Relaxed crystal structures

AsCl2F (P212121), relaxed in r2SCAN+rVV10:
{"group": "P2_12_12_1", "cell": {"a": 4.15, "b": 8.329, "c": 10.835}, "sites": [["As", "4a", -0.0043, 0.2192, 0.2916], ["F", "4a", 0.2376, 0.0578, 0.3366], ["Cl", "4a", 0.2611, 0.2665, 0.1221], ["Cl", "4a", 0.2406, 0.4001, 0.4073]]}

AsCl2F (P-1), relaxed in r2SCAN+rVV10:
{"group": "P-1", "cell": {"a": 4.105, "b": 8.495, "c": 5.815, "alpha": 78.22, "beta": 84.8, "gamma": 89.68}, "sites": [["As", "2i", -0.0023, 0.2297, 0.9688], ["F", "2i", 0.2471, 0.0902, 0.8523], ["Cl", "2i", 0.2873, 0.4387, 0.7724], ["Cl", "2i", 0.2151, 0.192, 0.3041]]}

As2O2Cl6 (C2/m), relaxed in r2SCAN+rVV10:
{"group": "C2/m", "cell": {"a": 14.347, "b": 7.2, "c": 5.071, "beta": 103.84}, "sites": [["As", "4i", 0.0939, 0, 0.15], ["O", "4i", 0.0343, 0, 0.8096], ["Cl", "4i", 0.2345, 0, 0.0468], ["Cl", "8j", 0.1205, 0.2522, 0.3778]]}

(AsCl3)(AsOCl3) (P-1), relaxed in r2SCAN+rVV10:
{"group": "P-1", "cell": {"a": 5.36, "b": 9.434, "c": 10.684, "alpha": 67.17, "beta": 107.38, "gamma": 107.83}, "sites": [["As", "2i", 0.1291, 0.2032, 0.035], ["As", "2i", 0.8321, 0.7927, 0.344], ["O", "2i", 0.9896, 0.874, 0.2175], ["Cl", "2i", 0.2438, 0.2488, 0.2344], ["Cl", "2i", 0.1623, 0.4476, 0.8974], ["Cl", "2i", 0.519, 0.1673, 0.04], ["Cl", "2i", 0.0758, 0.686, 0.5367], ["Cl", "2i", 0.6806, 0.9461, 0.3896], ["Cl", "2i", 0.4913, 0.6117, 0.3176]]}

(AsCl3)(AsOCl3) (P-1), relaxed in PBE+D3:
{"group": "P-1", "cell": {"a": 5.402, "b": 9.617, "c": 10.804, "alpha": 67.16, "beta": 106.5, "gamma": 107.03}, "sites": [["As", "2i", 0.1391, 0.2053, 0.0374], ["As", "2i", 0.8341, 0.7958, 0.3398], ["O", "2i", 0.9884, 0.8759, 0.2115], ["Cl", "2i", 0.2512, 0.25, 0.2351], ["Cl", "2i", 0.1628, 0.4456, 0.8984], ["Cl", "2i", 0.5282, 0.1696, 0.0385], ["Cl", "2i", 0.0783, 0.6897, 0.5307], ["Cl", "2i", 0.6842, 0.9487, 0.3867], ["Cl", "2i", 0.4963, 0.6165, 0.3184]]}

(AsCl3)(AsOCl3) (Cm), relaxed in r2SCAN+rVV10:
{"group": "Cm", "cell": {"a": 15.127, "b": 7.357, "c": 4.926, "beta": 98.29}, "sites": [["As", "2a", 0, 0, 0], ["As", "2a", 0.2511, 0, 0.2487], ["O", "2a", 0.1723, 0, 0.9902], ["Cl", "2a", 0.8537, 0, 1.0169], ["Cl", "4b", 0.0025, 0.226, 0.7102], ["Cl", "2a", 0.381, 0, 0.1333], ["Cl", "4b", 0.2502, 0.2292, 0.5074]]}

(AsClF2)(AsCl2F) (P1), relaxed in r2SCAN+rVV10:
{"group": "P1", "cell": {"a": 4.143, "b": 8.322, "c": 5.786, "alpha": 95.2, "beta": 70.02, "gamma": 90.19}, "sites": [["As", "1a", 0.9977, 0.2297, 0.9673], ["F", "1a", 0.2709, 0.0577, 0.8624], ["Cl", "1a", 0.3595, 0.3843, 0.7223], ["F", "1a", 0.1237, 0.2722, 0.2224], ["As", "1a", -0.0286, 0.7729, 0.0368], ["F", "1a", 0.6857, 0.9339, 0.1949], ["Cl", "1a", 0.6156, 0.5862, 0.2102], ["Cl", "1a", 0.8565, 0.7681, 0.695]]}

(AsClF2)(AsCl2F) (P1), relaxed in r2SCAN:
{"group": "P1", "cell": {"a": 4.322, "b": 8.492, "c": 6.049, "alpha": 94.29, "beta": 70.74, "gamma": 90.29}, "sites": [["As", "1a", 0.9977, 0.2268, 0.968], ["F", "1a", 0.2538, 0.0594, 0.8659], ["Cl", "1a", 0.3366, 0.3842, 0.7385], ["F", "1a", 0.1228, 0.2652, 0.2105], ["As", "1a", 0.9588, 0.7661, 0.035], ["F", "1a", 0.6982, 0.9261, 0.1798], ["Cl", "1a", 0.6169, 0.5866, 0.2125], ["Cl", "1a", 0.8401, 0.761, 0.7111]]}

(AsClF2)(AsCl2F) (Pmn21), relaxed in r2SCAN+rVV10:
{"group": "Pmn2_1", "cell": {"a": 8.445, "b": 4.044, "c": 10.302}, "sites": [["As", "2a", 0, 0.7393, 0.281], ["Cl", "2a", 0, 0.0193, 0.1005], ["Cl", "4b", 0.193, 0.004, 0.3809], ["As", "2a", 0, 0.254, 0.7137], ["F", "2a", 0, 0.4928, 0.8533], ["F", "4b", 0.1506, 0.4833, 0.6412]]}

(AsClF2)(AsCl2F) (P-1), relaxed in r2SCAN+rVV10:
{"group": "P-1", "cell": {"a": 4.19, "b": 5.964, "c": 14.493, "alpha": 89.59, "beta": 90.5, "gamma": 100.63}, "sites": [["As", "2i", 0.0101, 0.2604, 0.087], ["F", "2i", 0.2517, 0.1781, 1.0012], ["F", "2i", 0.1938, 0.5471, 0.0783], ["F", "2i", 0.2755, 0.2058, 0.174], ["As", "2i", -0.015, 0.9433, 0.3415], ["Cl", "2i", 0.6895, 0.7793, 0.2258], ["Cl", "2i", 0.8048, 0.266, 0.341], ["Cl", "2i", 0.679, 0.7692, 0.4527]]}
